Relaxed structures: AuGa5Te8

One point defect at a time was put into AuGa5Te8: Te vacancy (next to 3 Ga); Ga-on-Te antisite (next to 1 Au and 2 Ga); Li interstitial. The perfect cell has 28 atoms. Its lattice was held, and the atoms relaxed.

AuGa5Te8 (P-42m), relaxed in PBEsol:
{"group": "P-42m", "cell": {"a": 5.896, "c": 12.046}, "sites": [["Au", "1a", 0, 0, 0], ["Ga", "1b", 0.5, 0.5, 0.5], ["Ga", "4m", 0, 0.5, 0.2485], ["Te", "4n", 0.2266, 0.2266, 0.612], ["Te", "4n", 0.2746, 0.2746, 0.1184]]}

A neutral Te vacancy (next to 3 Ga) in AuGa5Te8 (P-42m), 28-atom cell, relaxed in PBEsol:
27
Lattice="-5.8964 5.8964 0 -5.8964 -5.8964 0 5.8964 0 12.0463" pbc="T T T"
Au 0.003 0.003 0.038
Te -4.259 -1.522 1.529
Te -7.418 1.637 1.529
Te -1.305 1.726 1.692
Te -4.171 4.592 1.692
Ga -2.818 0.067 3.049
Ga -5.829 3.079 3.049
Ga -5.541 -2.95 3.442
Ga -8.846 0.356 3.442
Te -1.565 -1.565 4.747
Te -4.519 1.377 4.671
Te -7.186 -1.29 4.783
Ga -3.495 -3.495 5.098
Ga -2.919 2.978 6.051
Te -1.525 -4.541 7.21
Te -4.541 -1.525 7.21
Te 1.316 -1.321 7.358
Te -1.321 1.316 7.358
Ga -0.135 -3.017 8.882
Ga -3.017 -0.135 8.882
Ga 2.981 0.01 9.001
Ga 0.01 2.981 9.001
Te -4.346 1.551 10.433
Te -1.639 -1.639 10.574
Te 1.628 1.628 10.616
Te -1.614 4.283 10.643
Au -0.019 -0.019 11.994

A neutral Ga-on-Te antisite (next to 1 Au and 2 Ga) in AuGa5Te8 (P-42m), 28-atom cell, relaxed in PBEsol:
28
Lattice="-5.8964 5.8964 0 -5.8964 -5.8964 0 5.8964 0 12.0463" pbc="T T T"
Au -5.936 -0.039 0.134
Te -4.24 -1.666 1.421
Te -1.613 1.625 1.411
Te -7.562 1.656 1.421
Te -4.271 4.284 1.411
Ga -5.891 -2.962 3.012
Ga -8.858 0.006 3.012
Ga -2.941 0.006 2.983
Ga -5.89 2.956 2.983
Te -4.581 1.315 4.643
Te -4.546 -4.546 4.722
Te -7.232 -1.336 4.67
Te -1.304 -1.304 4.651
Ga -2.91 -2.91 6.034
Ga -2.962 2.934 6.011
Te -1.302 -4.539 7.367
Te -4.539 -1.302 7.367
Te 1.392 -1.312 7.378
Te -1.312 1.392 7.378
Ga 0.052 -2.93 9.005
Ga -2.93 0.052 9.005
Ga 2.966 0.107 9.139
Ga 0.107 2.966 9.139
Ga 1.23 1.23 10.526
Te -1.615 -1.615 10.572
Te -4.265 1.632 10.615
Te -1.603 4.294 10.605
Au -5.89 0.006 12.031

A neutral Ga-on-Te antisite (next to 1 Au and 2 Ga) in AuGa5Te8 (P-42m), 28-atom cell, relaxed in r2SCAN:
28
Lattice="-5.9574 5.9574 0 -5.9574 -5.9574 0 5.9574 0 12.2842" pbc="T T T"
Au -5.952 0.005 0.15
Te -4.286 -1.625 1.514
Te -1.585 1.613 1.509
Te -7.582 1.672 1.514
Te -4.345 4.373 1.509
Ga -5.948 -2.968 3.07
Ga -8.926 0.009 3.07
Ga -2.95 0.018 3.076
Ga -5.939 3.007 3.076
Te -7.326 -1.369 4.735
Te -4.586 1.371 4.715
Te -4.554 -4.554 4.751
Te -1.367 -1.367 4.757
Ga -2.985 2.973 6.103
Ga -2.964 -2.964 6.175
Te 1.432 -1.382 7.517
Te -1.382 1.432 7.517
Te -1.405 -4.579 7.584
Te -4.579 -1.405 7.584
Ga 0.057 -2.986 9.139
Ga -2.986 0.057 9.139
Ga 2.958 0.009 9.344
Ga 0.009 2.958 9.344
Ga 1.166 1.166 10.582
Te -1.507 -1.507 10.681
Te -4.33 1.627 10.746
Te -1.585 4.373 10.808
Au -5.915 0.043 12.269

A neutral Li interstitial in AuGa5Te8 (P-42m), 28-atom cell, relaxed in PBEsol:
29
Lattice="-5.8964 5.8964 0 -5.8964 -5.8964 0 5.8964 0 12.0463" pbc="T T T"
Li -4.292 1.604 1.126
Te -4.303 -1.651 1.372
Te -1.572 1.468 1.442
Te -7.547 1.593 1.372
Te -4.429 4.325 1.442
Ga -5.934 -2.941 2.987
Ga -2.932 -0.132 3.031
Ga -8.838 -0.038 2.987
Ga -6.028 2.964 3.031
Te -4.626 -4.626 4.62
Te -4.651 1.245 4.589
Te -7.258 -1.361 4.682
Te -1.387 -1.387 4.771
Ga -3.029 2.867 5.96
Ga -3.044 -3.044 6.063
Te -1.342 -4.649 7.343
Te 1.248 -1.391 7.315
Te -4.649 -1.342 7.343
Te -1.391 1.248 7.315
Ga 2.925 -0.125 8.948
Ga -0.125 2.925 8.948
Ga -0.063 -2.997 9.025
Ga -2.997 -0.063 9.025
Te 1.546 1.546 10.42
Te -1.708 -1.708 10.618
Te -4.288 1.609 10.583
Te -1.725 4.171 10.6
Au -5.951 -0.055 11.792
Au -0.055 -0.055 11.942

A neutral Li interstitial in AuGa5Te8 (P-42m), 28-atom cell, relaxed in r2SCAN:
29
Lattice="-5.9574 5.9574 0 -5.9574 -5.9574 0 5.9574 0 12.2842" pbc="T T T"
Li -4.099 1.859 0.873
Te -4.392 -1.654 1.483
Te -7.611 1.566 1.483
Te -1.541 1.394 1.575
Te -4.564 4.417 1.575
Ga -6.008 -2.983 3.078
Ga -8.941 -0.051 3.078
Ga -3.018 -0.135 3.12
Ga -6.093 2.939 3.12
Te -4.634 -4.634 4.718
Te -4.677 1.28 4.699
Te -1.464 -1.464 4.827
Te -7.385 -1.427 4.767
Ga -3.072 2.886 6.085
Ga -3.076 -3.076 6.181
Te -1.405 -4.647 7.518
Te 1.289 -1.46 7.478
Te -4.647 -1.405 7.518
Te -1.46 1.289 7.478
Ga 2.953 -0.141 9.084
Ga -0.141 2.953 9.084
Ga -0.07 -3.024 9.208
Ga -3.024 -0.07 9.208
Te 1.5 1.5 10.524
Te -4.372 1.585 10.745
Te -1.732 4.226 10.73
Te -1.653 -1.653 10.796
Au -6.033 -0.076 11.967
Au 0.009 0.009 12.261
